Relaxed surfaces of TiZnMo2C2 (P63/mmc)

Miller indices refer to the conventional cell with roughly a = 3.0 Å, c = 18.6 Å. A slab's termination, or an adsorbate's site, needn't be the most stable one. Unless it was free, the lattice is the bulk crystal's, which may come from another functional.

A (0001) slab (4 C, 4 Mo, 2 Ti and 2 Zn atoms), relaxed in r2SCAN with the first 5 atoms held:
12
Lattice="2.98 0 0 -1.49 2.5808 0 0 0 31.2638" pbc="T T F"
Mo 0 1.721 12.345
Zn 0 0 14.536
Mo 0 1.721 16.728
C 1.49 0.86 17.935
Ti 0 0 19.225
Mo 1.49 0.86 7.357
C 0 1.721 8.537
Ti 0 0 9.854
C 1.49 0.86 11.132
C 0 1.721 20.513
Mo 1.49 0.86 21.717
Zn 0 0 23.853

A (10-10) slab (16 C, 16 Mo, 8 Ti and 8 Zn atoms), relaxed in r2SCAN:
48
Lattice="2.98 0 0 0 18.7554 0 0 0 27.6038" pbc="T T F"
Zn 0 4.689 7.834
Mo 1.49 2.475 8.504
Mo 1.49 6.903 8.504
C 0 1.171 8.926
C 0 8.206 8.926
Ti 1.49 9.384 9.963
Ti 1.49 18.749 9.963
Zn 1.49 4.689 10.194
C 0 10.765 10.725
C 0 17.368 10.725
Mo 0 2.445 10.773
Mo 0 6.933 10.773
C 1.49 1.236 11.634
C 1.49 8.142 11.634
Mo 1.49 11.781 11.674
Mo 1.49 16.352 11.674
Ti 0 0.021 12.543
Zn 0 4.689 12.523
Ti 0 9.357 12.543
Zn 0 14.067 12.464
Mo 1.49 2.499 13.33
Mo 1.49 6.878 13.33
C 1.49 10.67 13.371
C 1.49 17.463 13.371
C 0 1.292 14.232
C 0 8.086 14.232
Mo 0 11.877 14.274
Mo 0 16.256 14.274
Zn 1.49 4.689 15.14
Ti 1.49 9.399 15.061
Zn 1.49 14.067 15.081
Ti 1.49 18.734 15.061
Mo 0 2.404 15.93
Mo 0 6.974 15.93
C 0 10.614 15.97
C 0 17.52 15.97
Mo 1.49 11.823 16.831
Mo 1.49 16.31 16.831
C 1.49 1.387 16.879
C 1.49 7.991 16.879
Zn 0 14.067 17.409
Ti 0 0.006 17.641
Ti 0 9.372 17.641
C 1.49 10.549 18.678
C 1.49 17.584 18.678
Mo 0 11.853 19.1
Mo 0 16.28 19.1
Zn 1.49 14.067 19.77

A (10-11) slab (20 C, 20 Mo, 10 Ti and 10 Zn atoms), relaxed in r2SCAN with the first 33 atoms held:
60
Lattice="2.98 0 0 1.49 18.9321 0 0 0 30.1673" pbc="T T F"
C 2.98 10.099 11.574
Ti 1.49 18.229 11.824
C 1.49 7.426 12.074
Zn 2.98 3.941 12.463
C 2.98 16.833 12.501
Mo 1.49 11.178 12.591
Mo 1.49 1.653 13.017
Ti 2.98 8.587 13.102
Mo 1.49 15.52 13.188
Mo 1.49 5.995 13.614
C 2.98 0.34 13.704
Zn 2.98 13.232 13.742
C 1.49 9.747 14.131
Ti 2.98 17.877 14.381
C 2.98 7.074 14.631
Zn 1.49 3.59 15.02
Mo 2.98 10.826 15.147
C 1.49 16.481 15.057
Mo 2.98 1.301 15.573
Ti 1.49 8.235 15.659
Mo 2.98 15.168 15.745
Mo 2.98 5.644 16.171
Zn 1.49 12.88 16.298
C 2.98 18.92 16.261
C 2.98 9.396 16.687
Ti 1.49 17.525 16.937
C 1.49 6.722 17.188
Zn 2.98 3.238 17.577
C 2.98 16.13 17.614
Mo 1.49 10.474 17.704
Mo 1.49 0.95 18.13
Ti 2.98 7.883 18.216
Mo 1.49 14.816 18.302
Zn 2.98 4.57 7.821
Mo 1.49 2.299 8.197
C 2.98 0.953 8.431
Mo 1.49 6.665 8.794
Ti 2.98 18.578 9.282
C 2.98 7.888 9.4
C 1.49 17.098 9.827
Zn 1.49 4.245 10.161
Mo 2.98 1.952 10.447
Ti 1.49 8.912 10.599
Mo 2.98 15.979 10.634
Mo 2.98 6.37 11.05
C 1.49 0.645 11.123
Zn 1.49 13.681 11.277
Mo 1.49 5.384 18.735
Zn 2.98 12.502 18.768
C 1.49 18.7 18.895
C 1.49 9.009 19.252
Ti 2.98 17.188 19.437
C 2.98 6.278 19.807
Mo 2.98 10.112 20.256
C 1.49 15.89 20.293
Mo 2.98 14.556 20.597
Ti 1.49 7.56 20.743
Zn 1.49 12.316 21.137
C 2.98 8.604 21.918
Mo 1.49 9.82 22.476

A (20-21) slab (32 C, 32 Mo, 16 Ti and 16 Zn atoms), relaxed in r2SCAN with the first 49 atoms held:
96
Lattice="2.98 0 0 1.49 37.5995 0 0 0 28.4957" pbc="T T F"
C 1.49 19.703 11.687
Ti 2.98 9.001 11.813
C 2.98 35.899 11.939
Zn 2.98 13.679 12.134
Mo 1.49 2.078 12.198
C 1.49 26.484 12.153
Mo 1.49 30.263 12.413
Mo 1.49 6.451 12.499
Ti 2.98 18.357 12.456
Mo 1.49 34.636 12.714
C 1.49 10.229 12.759
Zn 2.98 23.035 12.778
C 2.98 0.815 12.974
Ti 2.98 27.712 13.1
C 1.49 17.011 13.226
C 2.98 7.596 13.44
Zn 2.98 32.39 13.422
Mo 1.49 20.789 13.486
Mo 2.98 11.375 13.7
Ti 2.98 37.068 13.744
Mo 1.49 25.162 13.787
Mo 2.98 15.747 14.001
C 1.49 28.941 14.047
Zn 1.49 4.146 14.065
C 2.98 19.526 14.261
Ti 1.49 8.824 14.387
C 1.49 35.722 14.513
Zn 1.49 13.502 14.709
C 2.98 26.307 14.728
Mo 2.98 1.901 14.773
Ti 1.49 18.18 15.031
Mo 2.98 30.086 14.988
Mo 2.98 6.274 15.074
C 2.98 10.052 15.334
Mo 2.98 34.459 15.289
Zn 1.49 22.858 15.353
C 1.49 0.638 15.549
Ti 1.49 27.535 15.675
C 2.98 16.834 15.801
C 1.49 7.419 16.015
Zn 1.49 32.213 15.996
Mo 2.98 20.612 16.06
Mo 1.49 11.197 16.275
Ti 1.49 36.891 16.318
Mo 2.98 24.985 16.361
Zn 2.98 3.969 16.64
Mo 1.49 15.57 16.576
C 2.98 28.763 16.621
C 1.49 19.349 16.836
Mo 1.49 6.79 7.7
Zn 2.98 23.381 8.098
C 2.98 8.036 8.173
Mo 1.49 21.125 8.631
Mo 1.49 25.543 8.935
C 2.98 19.799 8.967
Zn 1.49 4.402 9.204
Ti 1.49 9.165 9.272
C 2.98 26.808 9.463
Mo 2.98 2.209 9.889
Mo 2.98 6.644 9.942
Ti 1.49 18.557 9.92
C 2.98 10.49 10.118
C 1.49 0.905 10.27
Zn 1.49 23.207 10.45
C 2.98 17.113 10.569
Ti 1.49 27.908 10.58
C 1.49 7.814 10.858
Mo 2.98 20.942 10.902
Mo 1.49 11.464 11.127
Mo 2.98 25.383 11.203
Ti 1.49 37.273 11.236
Mo 1.49 16.02 11.433
C 2.98 29.263 11.422
Zn 2.98 4.359 11.588
Ti 2.98 8.67 16.902
Zn 2.98 13.34 17.05
C 2.98 35.597 17.108
Mo 1.49 1.631 17.353
C 1.49 25.987 17.352
Ti 2.98 17.977 17.543
Mo 1.49 29.869 17.57
Mo 1.49 34.334 17.86
C 1.49 9.781 18.024
C 2.98 0.56 18.228
Ti 2.98 27.343 18.195
Zn 2.98 32.056 18.313
C 1.49 16.731 18.507
Mo 2.98 11.033 18.554
Mo 2.98 15.416 18.856
Ti 2.98 36.715 18.874
C 1.49 28.448 19.311
Zn 1.49 13.175 19.415
Mo 2.98 29.716 19.834
C 1.49 35.461 19.81
Mo 2.98 34.134 20.134
Zn 1.49 31.88 20.667

A (10-12) slab (20 C, 20 Mo, 10 Ti and 10 Zn atoms), relaxed in r2SCAN:
60
Lattice="2.98 0 0 0 19.4527 0 0 0 29.2959" pbc="T T F"
Mo 1.49 6.202 7.677
C 0 7.339 8.374
Zn 1.49 3.615 8.71
Mo 0 1.348 8.904
C 1.49 19.437 9.01
Ti 1.49 8.239 9.667
Ti 0 18.047 9.698
Mo 0 5.671 9.864
C 1.49 16.503 10.05
C 0 9.381 10.725
Mo 0 15.298 10.715
Zn 0 3.132 11.049
C 1.49 6.646 10.99
Mo 1.49 0.764 11.119
Zn 1.49 12.941 11.078
C 0 18.824 11.629
Mo 1.49 10.196 11.852
Ti 0 7.629 12.176
Ti 1.49 17.391 12.189
Mo 1.49 5.046 12.365
C 0 15.916 12.646
Mo 1.49 14.525 13.247
C 1.49 8.699 13.287
Zn 0 12.152 13.337
Zn 1.49 2.444 13.408
C 0 5.972 13.498
Mo 0 0.119 13.615
C 1.49 18.171 14.126
Mo 0 9.625 14.452
Ti 1.49 6.987 14.648
Ti 0 16.714 14.648
Mo 0 4.349 14.844
C 1.49 15.257 15.17
Mo 0 13.856 15.681
C 0 8.003 15.797
Zn 1.49 11.531 15.888
Zn 0 1.823 15.959
C 1.49 5.276 16.008
Mo 1.49 18.902 16.048
C 0 17.511 16.65
Mo 1.49 8.928 16.931
Ti 0 6.345 17.12
Ti 1.49 16.037 17.107
Mo 1.49 3.778 17.444
C 0 14.603 17.667
Zn 1.49 1.034 18.218
Zn 0 10.843 18.247
Mo 1.49 13.21 18.177
C 1.49 7.329 18.306
C 0 4.593 18.571
Mo 0 18.129 18.581
C 1.49 16.925 19.246
Mo 0 8.304 19.432
Ti 1.49 5.736 19.629
Ti 0 15.381 19.598
C 1.49 13.99 20.286
Mo 0 12.626 20.392
Zn 1.49 10.359 20.586
C 0 6.636 20.922
Mo 1.49 7.773 21.619
